Relaxed structures from a DFT study of Al on Si's site next to interstitial Ni in Si (Fd-3m)

They can include metastable forms and reference structures, such as a clean host or a free molecule. Learned potentials proposed many of the starting structures, and made any amorphous part.

A periodic cell (AlNiSi255, charge -1), relaxed in DD-r2SCAN (8.5% exact exchange):
257
Lattice="-10.8755 10.8755 10.8755 10.8755 -10.8755 10.8755 10.8755 10.8755 -10.8755" pbc="T T T"
Si 10.873 8.155 -8.155
Si 8.157 10.874 -8.156
Si 9.513 6.795 -6.795
Si 14.953 6.789 -6.789
Si 6.798 9.514 -6.797
Si 12.231 9.516 -6.793
Si 9.507 12.234 -6.789
Si 16.312 5.433 -5.432
Si 8.15 8.15 -5.432
Si 13.592 8.154 -5.436
Si 5.437 10.873 -5.438
Si 10.87 10.874 -5.433
Si 8.15 13.593 -5.433
Si 14.951 4.077 -4.075
Si 6.796 6.781 -4.075
Si 12.231 6.797 -4.078
Si 4.079 9.511 -4.079
Si 9.512 9.513 -4.077
Si 6.794 12.233 -4.076
Si 4.079 14.956 -4.075
Si 16.313 2.72 -2.719
Si 8.161 5.418 -2.711
Si 13.59 5.438 -2.717
Si 5.438 8.149 -2.719
Si 10.877 8.161 -2.716
Si 2.72 10.873 -2.72
Si 8.154 10.873 -2.717
Si 5.436 13.594 -2.719
Si 2.718 16.317 -2.717
Si 14.952 1.362 -1.363
Si 1.359 4.082 -1.356
Si 12.23 4.079 -1.358
Si 4.074 6.797 -1.356
Si 9.517 6.796 -1.37
Si 6.795 9.512 -1.359
Si 4.081 12.233 -1.362
Si 9.513 12.233 -1.358
Si 1.359 14.955 -1.359
Si 6.794 14.955 -1.363
Si 4.039 1.335 -1.312
Si 6.821 4.117 -1.312
Ni 6.274 1.882 -0.774
Si 0.004 -0.001 -0.001
Si 16.313 0.007 -0.005
Si 2.699 2.711 0.015
Si 8.226 2.739 0.026
Si 13.592 2.719 -0.001
Si 10.872 5.442 0.002
Si 16.312 5.432 -0.006
Si 5.445 5.457 0.015
Si 2.717 8.158 0
Si 8.157 8.152 -0.001
Si 0.001 10.877 -0.002
Si 5.437 10.873 0.001
Si 2.724 13.595 -0.006
Si 8.149 13.594 -0.005
Si 4.061 -1.372 1.393
Si 14.953 -1.349 1.351
Si 1.339 1.369 1.374
Si 6.791 1.365 1.4
Si 12.233 1.362 1.36
Si 17.674 1.359 1.359
Si -1.362 4.081 1.362
Si 4.083 4.073 1.354
Si 9.528 4.095 1.393
Si 14.953 4.077 1.358
Si 1.361 6.795 1.36
Si 6.787 6.817 1.374
Si 12.236 6.798 1.359
Si 4.075 9.518 1.362
Si 9.516 9.514 1.357
Si 1.367 12.236 1.35
Si 6.797 12.233 1.359
Si -1.362 14.955 1.361
Si 4.079 14.954 1.358
Si 1.358 17.671 1.359
Si -1.358 20.391 1.357
Si 5.435 -2.727 2.733
Si 10.875 -2.719 2.717
Si 16.311 -2.704 2.705
Si 2.707 0.011 2.729
Si 8.162 -0.006 2.704
Si 13.592 0.004 2.718
Si -0.015 2.72 2.733
Si 5.432 2.724 2.74
Si 10.883 2.721 2.733
Si 16.313 2.717 2.718
Si -2.721 5.438 2.719
Si 2.724 5.432 2.715
Si 8.145 5.449 2.729
Si 13.595 5.438 2.719
Si 0.001 8.155 2.718
Si 5.436 8.171 2.733
Si 10.877 8.158 2.721
Si -2.715 10.871 2.714
Si 2.718 10.877 2.719
Si 8.158 10.875 2.719
Si 0.012 13.593 2.705
Si 5.439 13.594 2.718
Si -2.725 16.31 2.725
Si 2.718 16.312 2.719
Si 9.512 -4.076 4.078
Si 14.955 -4.059 4.057
Si 6.801 -1.357 4.074
Si 12.232 -1.356 4.078
Si 4.071 1.365 4.09
Si 9.513 1.355 4.074
Si 14.954 1.359 4.08
Si 1.358 4.079 4.079
Si 6.791 4.085 4.09
Si 12.243 4.078 4.086
Si 17.671 4.076 4.077
Si -1.36 6.797 4.079
Si 4.077 6.798 4.079
Si 9.516 6.801 4.082
Si 1.359 9.516 4.079
Si 6.797 9.525 4.087
Si -1.342 12.236 4.057
Si 4.08 12.236 4.077
Si -4.083 14.951 4.088
Si 1.359 14.954 4.077
Si 10.873 -5.435 5.434
Si 16.294 -5.417 5.418
Si 8.153 -2.716 5.439
Si 13.591 -2.717 5.434
Si 5.438 0 5.436
Si 10.872 0.003 5.439
Si 2.711 2.72 5.446
Si 8.156 2.718 5.436
Si 13.599 2.719 5.444
Si 0.001 5.437 5.437
Si 5.436 5.445 5.446
Si 10.877 5.439 5.44
Si 16.312 5.435 5.435
Si -2.717 8.158 5.436
Si 2.719 8.155 5.437
Si 8.157 8.162 5.442
Si -5.417 10.859 5.416
Si -0.002 10.873 5.436
Si 5.439 10.881 5.442
Si -2.703 13.573 5.416
Si 2.721 13.595 5.435
Si -0.004 16.308 5.44
Si 14.875 -6.719 6.743
Si 9.52 -6.799 6.797
Si 6.798 -4.08 6.799
Si 12.211 -4.055 6.799
Si 4.079 -1.36 6.796
Si 9.504 -1.348 6.798
Si 1.355 1.358 6.802
Si 6.793 1.363 6.797
Si 12.236 1.358 6.799
Si -1.359 4.076 6.797
Si 4.077 4.079 6.8
Si 9.516 4.077 6.796
Si -4.076 6.792 6.79
Si 1.365 6.791 6.798
Si 6.798 6.801 6.802
Si 12.235 6.801 6.798
Si -6.784 9.519 6.791
Si -1.351 9.507 6.805
Si 4.08 9.515 6.797
Si 9.518 9.519 6.799
Si -4.041 12.197 6.752
Si 1.364 12.232 6.79
Si 6.798 12.238 6.8
Si -1.363 14.94 6.791
Si -5.435 8.148 8.149
Al -5.477 13.633 8.063
Si 0.008 13.591 8.149
Si 10.883 -8.158 8.157
Si 8.159 -5.44 8.156
Si 13.562 -5.406 8.153
Si 5.437 -2.72 8.157
Si 10.858 -2.702 8.156
Si 2.721 0.001 8.156
Si 8.148 0.008 8.158
Si -0.003 2.717 8.16
Si 5.436 2.72 8.158
Si 10.876 2.719 8.157
Si -2.718 5.435 8.153
Si 2.721 5.435 8.16
Si 8.155 5.434 8.156
Si 0.009 8.147 8.154
Si 5.439 8.159 8.16
Si 10.87 8.154 8.16
Si -8.137 10.871 8.165
Si -2.713 10.869 8.154
Si 2.721 10.874 8.153
Si 8.158 10.878 8.159
Si 9.52 -9.515 9.517
Si 6.798 -6.8 9.514
Si 4.077 -4.078 9.516
Si 9.514 -4.077 9.516
Si 1.362 -1.357 9.515
Si 6.795 -1.358 9.517
Si 12.233 -1.358 9.516
Si 4.079 1.36 9.517
Si 9.514 1.361 9.517
Si 1.36 4.075 9.518
Si 6.796 4.077 9.517
Si -6.798 6.801 9.518
Si -1.355 6.79 9.513
Si 4.081 6.796 9.518
Si 9.512 6.794 9.515
Si -4.077 9.497 9.513
Si 1.366 9.51 9.513
Si 6.798 9.518 9.517
Si -1.341 12.233 9.513
Si 8.158 -8.157 10.876
Si 10.873 -5.437 10.875
Si 2.72 -2.716 10.877
Si 8.155 -2.72 10.873
Si 0.001 0 10.876
Si 5.437 0.001 10.877
Si 2.719 2.717 10.877
Si 8.155 2.719 10.877
Si -5.439 5.439 10.875
Si 0 5.434 10.874
Si 5.439 5.437 10.877
Si 10.872 5.436 10.877
Si -2.715 8.146 10.87
Si -8.162 8.16 10.878
Si 2.722 8.156 10.874
Si 8.156 8.155 10.876
Si -5.459 10.806 10.901
Si 0.01 10.871 10.87
Si 6.795 -4.086 12.226
Si 4.077 -1.358 12.237
Si 9.518 -1.362 12.231
Si 1.358 1.359 12.236
Si 6.797 1.359 12.237
Si -1.371 4.079 12.226
Si 4.079 4.077 12.236
Si -4.081 6.799 12.236
Si 1.359 6.797 12.232
Si 6.797 6.798 12.236
Si -1.354 9.51 12.224
Si 5.438 -2.731 13.581
Si 2.722 0.005 13.6
Si -0.015 2.721 13.58
Si 5.438 2.718 13.597
Si -2.723 5.439 13.594
Si 2.716 5.44 13.591
Si 6.796 -1.377 14.933
Si 1.34 4.077 14.933
Si 4.078 -4.078 14.952
Si 1.361 -1.357 14.956
Si -1.358 1.358 14.954
Si 4.081 1.363 14.963
Si -4.079 4.077 14.955
Si 2.723 -2.715 16.316
Si 0.006 0.006 16.319
Si -2.717 2.719 16.313
Si 2.697 2.737 16.293
Si 1.375 1.36 17.676
Si 1.36 -1.361 20.381

A periodic cell (AlNiSi255, net moment 1 μB), relaxed in r2SCAN:
257
Lattice="-10.8885 10.8885 10.8885 10.8885 -10.8885 10.8885 10.8885 10.8885 -10.8885" pbc="T T T"
Si 8.166 10.887 -8.168
Si 9.527 6.806 -6.805
Si 6.812 9.521 -6.806
Si 12.243 9.521 -6.805
Si 9.526 12.247 -6.805
Si 5.446 5.445 -5.444
Si 10.885 5.449 -5.443
Si 8.17 8.165 -5.443
Si 13.609 8.165 -5.444
Si 5.455 10.879 -5.445
Si 4.085 4.084 -4.083
Si 9.525 4.086 -4.082
Si 14.973 4.083 -4.083
Si 6.805 6.807 -4.083
Si 12.25 6.805 -4.082
Si 9.529 9.526 -4.081
Si 6.809 12.247 -4.084
Si 4.095 14.966 -4.077
Si 5.446 2.722 -2.72
Si 10.885 2.729 -2.718
Si 16.335 2.72 -2.722
Si 8.166 5.447 -2.721
Si 13.614 5.445 -2.722
Si 5.441 8.168 -2.727
Si 10.892 8.167 -2.72
Si 2.724 10.886 -2.72
Si 8.168 10.889 -2.724
Si 5.452 13.607 -2.718
Si 2.752 16.328 -2.7
Si 4.083 1.361 -1.361
Si 9.526 1.367 -1.356
Si 14.972 1.362 -1.361
Si 6.806 4.087 -1.359
Si 12.251 4.087 -1.358
Si 4.061 6.81 -1.382
Si 9.529 6.806 -1.359
Si 6.803 9.53 -1.366
Si 4.085 12.248 -1.36
Si 1.367 14.968 -1.359
Si 5.446 0.006 0.004
Si 10.887 0.005 0.004
Si 2.714 2.72 -0.006
Si 8.172 2.735 0.013
Si 13.611 2.725 0.002
Si 19.055 2.718 -0.004
Si 5.416 5.451 -0.032
Si 10.9 5.458 0.006
Si 2.716 8.168 -0.003
Si 8.166 8.174 -0.008
Si -0.001 10.881 0.008
Si 5.444 10.888 0.001
Si 2.724 13.609 0.002
Si 0.011 16.329 0.007
Si 4.066 4.097 1.348
Si 6.77 6.811 1.319
Si 12.273 6.826 1.348
Si 9.53 9.557 1.331
Si 4.085 -1.36 1.363
Si 9.525 -1.358 1.362
Si 1.357 1.358 1.359
Si 6.805 1.373 1.369
Si 12.252 1.363 1.365
Si 17.694 1.359 1.358
Si 9.558 4.087 1.378
Si 14.971 4.087 1.363
Si 1.347 6.81 1.352
Si 4.077 9.528 1.36
Si 1.358 12.251 1.361
Si 6.803 12.255 1.359
Si -1.357 14.972 1.364
Si 4.083 14.975 1.361
Si 1.366 17.696 1.364
Si 8.072 5.389 2.641
Si 5.446 -2.722 2.724
Si 10.885 -2.72 2.725
Si 16.334 -2.724 2.722
Si 2.711 -0.01 2.72
Si 8.165 0.003 2.725
Si 13.615 -0.001 2.722
Si -0.003 2.719 2.721
Si 5.395 2.714 2.711
Si 10.905 2.722 2.746
Si 16.333 2.721 2.719
Si 2.699 5.446 2.712
Si 13.609 5.448 2.726
Si -0.008 8.167 2.721
Si 5.437 8.166 2.723
Si 10.924 8.232 2.657
Si -2.724 10.888 2.726
Si 2.716 10.892 2.721
Si 8.166 10.896 2.715
Si 0 13.611 2.725
Si 5.441 13.615 2.72
Si -2.72 16.334 2.722
Si 2.724 16.335 2.725
Si -0.004 19.053 2.72
Si 4.085 -4.083 4.085
Si 9.527 -4.083 4.083
Si 14.973 -4.085 4.083
Si 6.806 -1.361 4.083
Si 12.255 -1.364 4.081
Si 4.064 1.349 4.085
Si 9.538 1.349 4.089
Si 14.989 1.347 4.083
Si 6.796 4.006 4.075
Si -4.083 4.082 4.082
Si 1.355 4.083 4.084
Si 12.287 4.063 4.106
Si -1.365 6.807 4.082
Si 4.047 6.817 4.072
Al 9.629 6.808 4.081
Si -4.083 9.528 4.085
Si 1.347 9.536 4.079
Si 6.77 9.57 4.078
Si -1.365 12.253 4.084
Si 4.061 12.271 4.079
Si -4.079 14.977 4.083
Si 1.355 14.98 4.084
Ni 7.425 6.179 4.71
Si 5.446 -5.444 5.444
Si 8.169 -2.722 5.443
Si 13.612 -2.724 5.442
Si -0.001 -0.001 5.444
Si 5.443 -0.001 5.443
Si 10.899 -0.007 5.448
Si -2.723 2.722 5.442
Si 2.717 2.721 5.444
Si 13.64 2.7 5.449
Si -5.441 5.443 5.446
Si -0.005 5.448 5.441
Si 5.378 5.446 5.442
Si -2.724 8.168 5.447
Si 2.699 8.177 5.442
Si 13.609 8.163 5.44
Si -5.443 10.89 5.445
Si -0.007 10.894 5.447
Si 5.416 10.921 5.437
Si -2.723 13.614 5.446
Si 2.71 13.624 5.447
Si 8.181 2.698 5.458
Si 10.952 5.388 5.501
Si 8.072 8.248 5.499
Si 6.809 -4.083 6.8
Si 12.243 -4.084 6.797
Si 4.083 -1.361 6.803
Si 9.531 -1.364 6.805
Si 14.972 -1.361 6.802
Si 6.81 1.347 6.811
Si 1.358 1.362 6.807
Si 12.255 1.359 6.809
Si -1.365 4.089 6.8
Si 4.086 4.063 6.826
Si 9.541 4.066 6.823
Si -4.083 6.807 6.807
Si 1.355 6.805 6.806
Si 12.287 6.782 6.826
Si -1.362 9.529 6.808
Si 4.066 9.541 6.792
Si 9.558 9.511 6.802
Si 6.806 12.247 6.802
Si -4.083 12.25 6.806
Si 1.354 12.256 6.807
Si 6.796 6.814 6.883
Si 8.165 -5.445 8.163
Si 13.598 -5.446 8.154
Si 5.451 -2.721 8.158
Si 10.888 -2.725 8.166
Si 2.723 0.001 8.164
Si 8.172 -0.008 8.172
Si -0.004 2.731 8.157
Si 5.459 2.711 8.177
Si 10.888 2.705 8.183
Si -2.723 5.446 8.167
Si 2.717 5.445 8.168
Si 8.181 5.43 8.19
Si 10.905 8.142 8.167
Si -5.444 8.17 8.168
Si -0.003 8.167 8.17
Si 5.395 8.177 8.175
Si -8.166 10.886 8.164
Si -2.722 10.893 8.171
Si 2.714 10.895 8.169
Si 8.172 10.876 8.154
Si 6.806 -6.806 9.527
Si 12.243 -6.807 9.521
Si 4.096 -4.082 9.516
Si 9.524 -4.084 9.524
Si 1.365 -1.358 9.527
Si 6.807 -1.365 9.527
Si 12.247 -1.361 9.527
Si 9.53 1.349 9.539
Si -1.362 1.375 9.514
Si 4.084 1.359 9.53
Si -4.08 4.085 9.53
Si 1.358 4.082 9.526
Si 6.81 4.078 9.542
Si -6.787 6.806 9.542
Si -1.363 6.806 9.53
Si 4.064 6.804 9.54
Si 9.538 6.8 9.54
Si -9.525 9.524 9.525
Si -4.083 9.531 9.53
Si 1.357 9.53 9.531
Si 6.805 9.519 9.516
Si 9.526 12.244 9.521
Si 5.445 -5.445 10.887
Si 10.882 -5.447 10.883
Si 2.744 -2.72 10.874
Si 8.165 -2.725 10.889
Si -0.001 0.022 10.867
Si 5.451 0.001 10.888
Si -2.721 2.725 10.888
Si 2.723 2.724 10.888
Si 8.172 2.716 10.897
Si -5.433 5.445 10.898
Si -0.001 5.445 10.89
Si 5.443 5.446 10.89
Si -8.161 8.166 10.889
Si -2.722 8.168 10.89
Si 2.711 8.168 10.899
Si 8.165 8.164 10.885
Si 5.446 10.885 10.883
Si 10.887 10.885 10.883
Si 9.526 -6.808 12.248
Si 6.805 -4.085 12.25
Si 4.092 -1.358 12.247
Si 1.365 1.362 12.247
Si 4.083 4.086 12.25
Si 6.806 6.805 12.249
Si 4.085 9.526 12.249
Si 9.525 9.527 12.246
Si 9.522 -1.363 12.252
Si 6.807 1.361 12.254
Si -1.359 4.081 12.251
Si -4.077 6.806 12.256
Si 1.354 6.805 12.256
Si 8.165 -5.446 13.609
Si 5.447 -2.722 13.611
Si 2.744 0.015 13.608
Si 0.003 2.72 13.611
Si 5.451 2.731 13.61
Si -2.719 5.443 13.613
Si 2.721 5.445 13.612
Si 4.088 -4.084 14.973
Si 1.385 -1.348 14.951
Si -1.36 1.359 14.971
Si 4.096 1.372 14.971
Si -4.083 4.083 14.971
Si 1.362 4.082 14.972
Si 0.012 -0.006 16.319
Si -2.722 2.721 16.33
Si 2.726 2.722 16.332
Si -0.003 5.443 16.329
Si 4.082 -1.363 17.69
Si 1.362 1.359 17.69
Si -1.363 4.082 17.691
Si -0.003 2.718 19.049

A periodic cell (AlNiSi255, charge -1), relaxed in r2SCAN:
257
Lattice="-10.8885 10.8885 10.8885 10.8885 -10.8885 10.8885 10.8885 10.8885 -10.8885" pbc="T T T"
Si 9.529 9.527 -9.529
Si 10.886 8.164 -8.164
Si 8.166 10.887 -8.166
Si 9.524 6.804 -6.803
Si 14.971 6.797 -6.797
Si 6.806 9.525 -6.805
Si 12.245 9.527 -6.801
Si 9.518 12.249 -6.797
Si 16.332 5.439 -5.438
Si 8.16 8.16 -5.438
Si 13.608 8.164 -5.442
Si 5.444 10.886 -5.444
Si 10.883 10.887 -5.44
Si 8.16 13.609 -5.439
Si 14.969 4.082 -4.08
Si 6.804 6.788 -4.079
Si 12.245 6.805 -4.082
Si 4.084 9.523 -4.083
Si 9.523 9.525 -4.082
Si 6.802 12.248 -4.08
Si 4.084 14.974 -4.08
Si 16.332 2.723 -2.722
Si 8.17 5.423 -2.714
Si 13.607 5.445 -2.72
Si 5.445 8.158 -2.722
Si 10.89 8.171 -2.719
Si 2.723 10.886 -2.723
Si 8.163 10.886 -2.72
Si 5.443 13.61 -2.722
Si 2.721 16.336 -2.72
Si 14.97 1.364 -1.364
Si 1.361 4.086 -1.357
Si 12.245 4.084 -1.359
Si 4.079 6.805 -1.357
Si 9.527 6.804 -1.372
Si 6.803 9.523 -1.36
Si 4.085 12.248 -1.363
Si 9.524 12.248 -1.36
Si 1.36 14.972 -1.361
Si 6.802 14.972 -1.364
Si 4.047 1.337 -1.312
Si 6.828 4.119 -1.312
Ni 6.295 1.87 -0.793
Si 0.004 0 -0.001
Si 16.333 0.007 -0.005
Si 2.703 2.714 0.015
Si 8.238 2.743 0.026
Si 13.608 2.723 -0.001
Si 10.885 5.449 0.002
Si 16.332 5.439 -0.006
Si 5.452 5.463 0.015
Si 2.72 8.168 0
Si 8.166 8.162 -0.001
Si 0 10.89 -0.002
Si 5.444 10.886 0.001
Si 2.727 13.611 -0.006
Si 8.159 13.61 -0.005
Si 4.065 -1.375 1.396
Si 14.97 -1.35 1.353
Si 1.341 1.371 1.376
Si 6.798 1.368 1.398
Si 12.248 1.364 1.362
Si 17.695 1.361 1.361
Si -1.363 4.086 1.364
Si 4.088 4.078 1.356
Si 9.54 4.1 1.396
Si 14.971 4.082 1.36
Si 1.362 6.803 1.362
Si 6.795 6.825 1.376
Si 12.251 6.807 1.361
Si 4.08 9.529 1.364
Si 9.527 9.525 1.359
Si 6.805 12.248 1.361
Si 1.368 12.251 1.352
Si -1.364 14.972 1.363
Si 4.084 14.972 1.36
Si 1.359 17.692 1.361
Si 5.441 -2.731 2.737
Si 10.888 -2.722 2.721
Si 16.33 -2.707 2.708
Si 2.71 0.011 2.733
Si 8.171 -0.005 2.705
Si 13.609 0.004 2.722
Si -0.015 2.723 2.736
Si 5.438 2.728 2.742
Si 10.896 2.724 2.737
Si 16.332 2.72 2.721
Si -2.724 5.445 2.722
Si 2.727 5.439 2.719
Si 13.611 5.444 2.722
Si 8.155 5.456 2.733
Si 0.001 8.165 2.721
Si 5.443 8.18 2.736
Si 10.89 8.168 2.724
Si -2.718 10.884 2.717
Si 2.721 10.89 2.722
Si 8.168 10.888 2.723
Si 0.012 13.61 2.708
Si 5.445 13.61 2.721
Si -2.728 16.329 2.728
Si 2.722 16.331 2.722
Si 9.523 -4.081 4.083
Si 14.972 -4.064 4.062
Si 6.809 -1.358 4.079
Si 12.247 -1.358 4.083
Si 4.076 1.367 4.095
Si 9.524 1.357 4.079
Si 14.972 1.361 4.085
Si 1.36 4.084 4.084
Si 6.799 4.09 4.095
Si 12.258 4.083 4.091
Si 17.692 4.081 4.082
Si -1.362 6.805 4.084
Si 4.081 6.806 4.084
Si 9.527 6.809 4.087
Si 1.36 9.527 4.084
Si 6.805 9.536 4.091
Si -1.344 12.251 4.062
Si 4.085 12.251 4.082
Si -4.088 14.969 4.092
Si 1.36 14.972 4.082
Si 10.886 -5.441 5.441
Si 16.314 -5.423 5.424
Si 8.163 -2.719 5.445
Si 13.607 -2.72 5.441
Si 5.444 0 5.442
Si 10.884 0.003 5.445
Si 8.165 2.722 5.442
Si 0 5.443 5.444
Si 10.89 5.446 5.446
Si 16.332 5.441 5.441
Si -2.721 8.168 5.443
Si 2.723 8.165 5.444
Si 8.167 8.171 5.449
Si -5.423 10.872 5.423
Si -0.002 10.886 5.443
Si 5.445 10.894 5.449
Si -2.707 13.589 5.423
Si 2.724 13.611 5.441
Si -0.004 16.328 5.447
Si 2.714 2.724 5.452
Si 13.615 2.722 5.45
Si 5.442 5.451 5.452
Si 9.532 -6.807 6.805
Si 14.892 -6.726 6.75
Si 6.806 -4.084 6.807
Si 12.225 -4.059 6.807
Si 4.084 -1.362 6.804
Si 9.515 -1.35 6.806
Si 1.356 1.36 6.81
Si 6.801 1.365 6.805
Si 12.25 1.36 6.807
Si -1.361 4.081 6.805
Si 4.081 4.084 6.808
Si 9.528 4.082 6.804
Si -4.081 6.8 6.798
Si 1.366 6.799 6.806
Si 6.806 6.809 6.81
Si 12.249 6.809 6.806
Si -6.792 9.53 6.8
Si -1.353 9.519 6.814
Si 4.085 9.527 6.805
Si 9.529 9.531 6.807
Si -4.046 12.212 6.761
Si 1.366 12.247 6.798
Si 6.806 12.252 6.808
Si -1.365 14.958 6.8
Al -5.485 13.651 8.07
Si 10.896 -8.167 8.166
Si 8.168 -5.446 8.165
Si 13.577 -5.412 8.163
Si 5.444 -2.723 8.167
Si 10.871 -2.705 8.165
Si 2.725 0.001 8.166
Si 8.158 0.008 8.167
Si -0.003 2.72 8.17
Si 5.442 2.724 8.167
Si 10.889 2.722 8.167
Si -2.722 5.442 8.163
Si 2.724 5.442 8.17
Si 8.164 5.441 8.166
Si -5.441 8.157 8.158
Si 0.009 8.157 8.164
Si 5.445 8.169 8.17
Si 10.883 8.165 8.169
Si -8.146 10.885 8.175
Si -2.717 10.883 8.165
Si 2.724 10.887 8.163
Si 8.168 10.891 8.169
Si 0.009 13.607 8.158
Si 9.531 -9.526 9.528
Si 6.807 -6.808 9.525
Si 4.082 -4.083 9.528
Si 9.525 -4.081 9.527
Si 1.364 -1.358 9.526
Si 6.803 -1.36 9.528
Si 12.247 -1.359 9.527
Si 4.084 1.361 9.528
Si 9.526 1.363 9.528
Si 1.362 4.08 9.529
Si 6.804 4.082 9.528
Si -6.806 6.809 9.529
Si -1.356 6.798 9.524
Si 4.086 6.804 9.529
Si 9.524 6.802 9.526
Si -4.082 9.508 9.525
Si 1.368 9.522 9.524
Si 6.806 9.53 9.529
Si -1.342 12.247 9.525
Si 8.168 -8.166 10.889
Si 10.886 -5.443 10.888
Si 2.723 -2.719 10.89
Si 8.164 -2.723 10.886
Si 0.001 0 10.889
Si 5.444 0.001 10.89
Si 2.723 2.72 10.89
Si 8.165 2.722 10.89
Si -5.446 5.446 10.888
Si 0 5.441 10.887
Si 5.445 5.443 10.89
Si 10.885 5.443 10.89
Si -8.172 8.169 10.891
Si -2.718 8.156 10.884
Si 2.725 8.166 10.887
Si 8.166 8.165 10.889
Si -5.466 10.816 10.915
Si 0.01 10.884 10.884
Si 6.803 -4.091 12.241
Si 9.529 -1.363 12.246
Si -1.373 4.084 12.241
Si 1.361 6.805 12.246
Si -1.356 9.522 12.239
Si 4.082 -1.359 12.251
Si 1.36 1.361 12.251
Si 6.805 1.36 12.251
Si 4.084 4.082 12.251
Si -4.086 6.807 12.251
Si 6.805 6.806 12.251
Si 5.444 -2.734 13.597
Si 2.725 0.005 13.616
Si -0.015 2.724 13.596
Si 5.444 2.722 13.613
Si -2.726 5.446 13.61
Si 2.72 5.446 13.607
Si 4.083 -4.083 14.97
Si 1.362 -1.358 14.974
Si 6.804 -1.379 14.951
Si -1.36 1.36 14.972
Si 4.086 1.365 14.981
Si -4.083 4.082 14.973
Si 1.341 4.082 14.95
Si 2.726 -2.718 16.335
Si 0.006 0.006 16.339
Si -2.72 2.722 16.333
Si 2.7 2.74 16.313
Si 1.377 1.361 17.698
Si 1.362 -1.361 20.405
